Relaxed structures: F-43m BP(110) on Pnma SrSnO3(001)

3 cells of BP(110) on 1 of SrSnO3(001), with [1-1-2] along [100]; the film is strained by +3.1% and +3.1% in the plane and −0.8% along its normal. The learned potential PET-MAD placed the film on the substrate, for up to three pairs of terminations. DFT then relaxed up to 6 Å on each side of the interface, with the rest of the substrate held and the rest of the film rigid, and the same atoms of each slab alone.

The interface (42 B, 42 O, 42 P, 14 Sn and 14 Sr atoms), relaxed in r2SCAN+rVV10:
154
Lattice="5.7189 0 0 0 8.081 0 0 0 56" pbc="T T F"
O 3.877 4.15 7.29
O 1.741 7.946 7.392
O 0.167 2.074 8.055
Sr 2.769 2.086 8.188
Sr 2.857 6.077 8.383
Sn 0.165 0.056 8.519
Sn 5.439 4.011 8.48
O 5.6 6.061 8.726
O 4.072 0.272 9.5
O 1.373 3.887 9.79
O 4.222 3.526 9.965
O 1.148 0.187 10.262
O 2.856 6.059 10.91
Sn 2.881 0.006 11.294
Sr 5.653 2.052 11.327
Sn 2.849 4.03 11.307
Sr 0.142 6.07 11.335
O 2.812 2.007 11.719
O 4.475 4.323 12.554
O 4.475 7.799 12.554
O 1.615 4.323 12.928
O 1.615 7.799 12.928
O 0.071 2.02 13.79
Sr 3.007 6.061 14.141
Sn 0 0 14.17
Sr 2.712 2.02 14.2
Sn 0 4.04 14.17
O 5.648 6.061 14.551
O 4.103 0.282 15.413
O 4.103 3.758 15.413
O 1.244 0.282 15.787
O 1.244 3.758 15.787
O 2.789 6.061 16.649
Sn 2.859 0 17.03
Sr 5.571 2.02 17
Sn 2.859 4.04 17.03
Sr 0.148 6.061 17.059
O 2.93 2.02 17.41
O 4.475 4.323 18.272
O 4.475 7.799 18.272
O 1.615 4.323 18.646
O 1.615 7.799 18.646
O 0.071 2.02 19.508
Sn 0 0 19.889
Sr 2.712 2.02 19.918
Sn 0 4.04 19.889
Sr 3.007 6.061 19.86
O 5.648 6.061 20.269
O 4.103 0.282 21.131
O 4.103 3.758 21.131
O 1.238 0.259 21.501
O 1.251 3.777 21.489
O 2.829 6.056 22.356
Sr 5.57 2.038 22.629
Sn 2.865 8.061 22.715
Sn 2.829 4.058 22.777
Sr 0.111 6.003 22.769
O 2.93 2.018 23.012
O 4.491 7.74 24.019
O 4.339 4.329 24.207
O 1.445 4.433 24.3
O 1.634 7.803 24.354
O 0.03 2.029 25.03
Sr 2.861 1.964 25.413
Sr 3.06 6.113 25.433
Sn 0.028 0.094 25.615
Sn 0.042 3.922 25.827
O 0.014 6.006 26.532
O 3.918 0.278 26.732
O 1.708 3.368 26.849
B 0.533 6.314 27.946
B 4.377 0.878 27.962
P 4.327 2.997 27.99
B 2.398 3.743 28.041
P 0.539 0.232 28.119
P 2.422 5.701 28.148
P 3.413 0.29 29.616
B 1.557 0.992 29.609
P 1.496 2.984 29.629
B 5.316 3.661 29.581
P 5.271 5.661 29.561
B 3.403 6.374 29.659
P 0.545 0.282 31.18
B 4.378 0.982 31.184
P 4.354 2.985 31.183
B 2.46 3.671 31.204
P 2.448 5.687 31.219
B 0.55 6.351 31.16
P 3.411 0.293 32.78
B 1.513 0.973 32.776
P 1.501 2.988 32.786
B 5.322 3.668 32.774
P 5.309 5.682 32.771
B 3.41 6.36 32.796
P 0.545 0.293 34.373
B 4.369 0.974 34.373
P 4.358 2.987 34.373
B 2.463 3.667 34.373
P 2.452 5.681 34.373
B 0.556 6.361 34.373
P 3.405 0.293 35.961
B 1.509 0.974 35.961
P 1.499 2.987 35.961
B 5.322 3.667 35.961
P 5.311 5.681 35.961
B 3.416 6.361 35.961
P 0.545 0.293 37.549
B 4.369 0.974 37.549
P 4.358 2.987 37.549
B 2.463 3.667 37.549
P 2.452 5.681 37.549
B 0.556 6.361 37.549
P 3.405 0.293 39.137
B 1.509 0.974 39.137
P 1.499 2.987 39.137
B 5.322 3.667 39.137
P 5.311 5.681 39.137
B 3.416 6.361 39.137
P 0.545 0.293 40.725
B 4.369 0.974 40.725
P 4.358 2.987 40.725
B 2.463 3.667 40.725
P 2.452 5.681 40.725
B 0.556 6.361 40.725
P 3.405 0.293 42.312
B 1.509 0.974 42.313
P 1.499 2.987 42.312
B 5.322 3.667 42.313
P 5.311 5.681 42.312
B 3.416 6.361 42.313
P 0.545 0.293 43.9
B 4.369 0.974 43.901
P 4.358 2.987 43.9
B 2.463 3.667 43.901
P 2.452 5.681 43.9
B 0.556 6.361 43.901
P 3.405 0.296 45.489
B 1.511 0.978 45.487
P 1.498 2.99 45.489
B 5.323 3.672 45.487
P 5.311 5.683 45.489
B 3.417 6.365 45.487
P 0.496 0.267 47.085
B 4.357 0.973 47.09
P 4.309 2.96 47.085
B 2.451 3.667 47.09
P 2.403 5.654 47.085
B 0.545 6.36 47.09
B 1.681 1.101 48.302
B 5.493 3.795 48.302
B 3.587 6.489 48.302
P 3.397 0.295 48.744
P 1.49 2.989 48.744
P 5.303 5.683 48.744

The strained slab of F-43m BP(110) alone (42 B and 42 P atoms), relaxed in r2SCAN+rVV10:
84
Lattice="5.7189 0 0 0 8.081 0 0 0 34.56" pbc="T T F"
P 0.56 0.315 6.884
P 4.372 3.006 6.885
P 2.465 5.699 6.885
B 4.565 1.122 7.327
B 2.659 3.815 7.327
B 0.753 6.512 7.328
P 3.372 0.28 8.53
B 1.518 0.991 8.533
P 1.465 2.976 8.53
B 5.33 3.685 8.535
P 5.279 5.67 8.53
B 3.423 6.376 8.533
P 0.557 0.311 10.123
B 4.385 0.995 10.127
P 4.368 3.005 10.123
B 2.477 3.689 10.13
P 2.464 5.699 10.124
B 0.573 6.383 10.129
P 3.413 0.31 11.713
B 1.515 0.987 11.716
P 1.504 3.003 11.715
B 5.325 3.682 11.715
P 5.319 5.698 11.714
B 3.42 6.376 11.717
P 0.556 0.312 13.308
B 4.379 0.992 13.308
P 4.369 3.005 13.308
B 2.473 3.686 13.308
P 2.462 5.699 13.308
B 0.567 6.38 13.308
P 3.415 0.312 14.896
B 1.52 0.992 14.896
P 1.509 3.005 14.896
B 5.332 3.686 14.896
P 5.322 5.699 14.896
B 3.426 6.38 14.896
P 0.556 0.312 16.484
B 4.379 0.992 16.484
P 4.369 3.005 16.484
B 2.473 3.686 16.484
P 2.462 5.699 16.484
B 0.567 6.38 16.484
P 3.415 0.312 18.071
B 1.52 0.992 18.072
P 1.509 3.005 18.071
B 5.332 3.686 18.072
P 5.322 5.699 18.071
B 3.426 6.38 18.072
P 0.556 0.312 19.659
B 4.379 0.992 19.66
P 4.369 3.005 19.659
B 2.473 3.686 19.66
P 2.462 5.699 19.659
B 0.567 6.38 19.66
P 3.415 0.312 21.247
B 1.52 0.992 21.248
P 1.509 3.005 21.247
B 5.332 3.686 21.248
P 5.322 5.699 21.247
B 3.426 6.38 21.248
P 0.556 0.312 22.835
B 4.379 0.992 22.835
P 4.369 3.005 22.835
B 2.473 3.686 22.835
P 2.462 5.699 22.835
B 0.567 6.38 22.835
P 3.415 0.314 24.424
B 1.521 0.996 24.422
P 1.509 3.008 24.424
B 5.334 3.69 24.422
P 5.322 5.702 24.424
B 3.428 6.384 24.422
P 0.507 0.285 26.019
B 4.368 0.992 26.025
P 4.319 2.979 26.019
B 2.461 3.685 26.025
P 2.413 5.672 26.019
B 0.555 6.379 26.025
B 1.691 1.12 27.237
B 5.504 3.813 27.237
B 3.597 6.507 27.237
P 3.407 0.314 27.679
P 1.501 3.007 27.679
P 5.313 5.701 27.679

The interface (42 B, 42 O, 42 P, 14 Sn and 14 Sr atoms), relaxed in r2SCAN+rVV10:
154
Lattice="5.7189 0 0 0 8.081 0 0 0 56" pbc="T T F"
O 1.72 4.113 7.387
O 1.72 8.008 7.388
O 5.391 2.02 7.964
Sr 2.829 2.022 8.104
Sr 2.865 6.062 8.307
Sn 0.104 0.051 8.472
Sn 0.104 3.989 8.471
O 5.427 6.061 8.563
O 4.044 0.218 9.525
O 4.045 3.822 9.526
O 1.123 0.256 10.194
O 1.123 3.783 10.193
O 2.738 6.06 10.838
Sn 2.858 -0.001 11.233
Sn 2.857 4.04 11.233
Sr 5.521 2.021 11.287
Sr 0.133 6.061 11.284
O 2.976 2.02 11.62
O 4.475 4.323 12.491
O 4.475 7.799 12.491
O 1.615 4.323 12.866
O 1.615 7.799 12.866
O 0.071 2.02 13.728
Sn 0 0 14.108
Sr 2.712 2.02 14.137
Sn 0 4.04 14.108
Sr 3.007 6.061 14.079
O 5.648 6.061 14.489
O 4.103 0.282 15.35
O 4.103 3.758 15.35
O 1.244 0.282 15.725
O 1.244 3.758 15.725
O 2.789 6.061 16.587
Sr 5.571 2.02 16.938
Sn 2.859 0 16.967
Sn 2.859 4.04 16.967
Sr 0.148 6.061 16.996
O 2.93 2.02 17.348
O 4.475 4.323 18.209
O 4.475 7.799 18.209
O 1.615 4.323 18.584
O 1.615 7.799 18.584
O 0.071 2.02 19.446
Sn 0 0 19.826
Sn 0 4.04 19.826
Sr 3.007 6.061 19.797
Sr 2.712 2.02 19.855
O 5.648 6.061 20.207
O 4.103 0.282 21.068
O 4.103 3.758 21.068
O 1.235 0.281 21.428
O 1.257 3.785 21.442
O 2.776 6.059 22.287
Sr 5.55 2.056 22.58
Sn 2.882 4.064 22.704
Sr 0.132 5.994 22.725
Sn 2.825 8.052 22.658
O 2.916 2.005 22.931
O 4.415 7.737 23.94
O 4.473 4.324 24.004
O 1.568 4.338 24.303
O 1.508 7.74 24.288
O 0.046 2.006 24.997
Sr 2.632 2.014 25.272
Sr 3.043 6.044 25.413
Sn 5.598 0.075 25.549
Sn 0.139 3.905 25.83
O 5.299 5.997 26.42
O 3.445 0.239 26.58
O 3.959 3.61 26.602
B 3.722 0.824 27.849
B 5.64 6.276 27.857
P 3.461 2.921 27.983
B 1.609 3.682 27.96
P 1.775 5.638 28.013
P 5.601 0.185 28.084
P 2.723 0.2 29.513
B 0.871 0.926 29.544
P 0.7 2.918 29.501
B 4.52 3.587 29.512
P 4.575 5.594 29.454
B 2.71 6.281 29.57
P 5.555 0.212 31.098
B 3.666 0.902 31.092
P 3.598 2.909 31.109
B 1.705 3.603 31.092
P 1.739 5.613 31.125
B 5.564 6.276 31.067
P 2.686 0.211 32.685
B 0.787 0.891 32.693
P 0.763 2.909 32.681
B 4.581 3.589 32.69
P 4.582 5.604 32.673
B 2.683 6.279 32.711
P 5.531 0.212 34.282
B 3.636 0.892 34.282
P 3.625 2.906 34.282
B 1.729 3.586 34.282
P 1.718 5.599 34.282
B 5.542 6.28 34.282
P 2.672 0.212 35.869
B 0.776 0.892 35.87
P 0.765 2.906 35.869
B 4.589 3.586 35.87
P 4.578 5.599 35.869
B 2.682 6.28 35.87
P 5.531 0.212 37.457
B 3.636 0.892 37.458
P 3.625 2.906 37.457
B 1.729 3.586 37.458
P 1.718 5.599 37.457
B 5.542 6.28 37.458
P 2.672 0.212 39.045
B 0.776 0.892 39.046
P 0.765 2.906 39.045
B 4.589 3.586 39.046
P 4.578 5.599 39.045
B 2.682 6.28 39.046
P 5.531 0.212 40.633
B 3.636 0.892 40.634
P 3.625 2.906 40.633
B 1.729 3.586 40.634
P 1.718 5.599 40.633
B 5.542 6.28 40.634
P 2.672 0.212 42.221
B 0.776 0.892 42.221
P 0.765 2.906 42.221
B 4.589 3.586 42.221
P 4.578 5.599 42.221
B 2.682 6.28 42.221
P 5.531 0.212 43.809
B 3.636 0.892 43.809
P 3.625 2.906 43.809
B 1.729 3.586 43.809
P 1.718 5.599 43.809
B 5.542 6.28 43.809
P 2.672 0.215 45.397
B 0.778 0.897 45.396
P 0.765 2.908 45.397
B 4.59 3.59 45.396
P 4.578 5.602 45.397
B 2.684 6.284 45.396
P 5.482 0.185 46.993
B 3.624 0.892 46.998
P 3.576 2.879 46.993
B 1.718 3.585 46.998
P 1.669 5.572 46.993
B 5.53 6.279 46.998
B 0.947 1.02 48.211
B 4.76 3.714 48.211
B 2.854 6.407 48.211
P 2.663 0.214 48.653
P 0.757 2.908 48.653
P 4.57 5.601 48.653
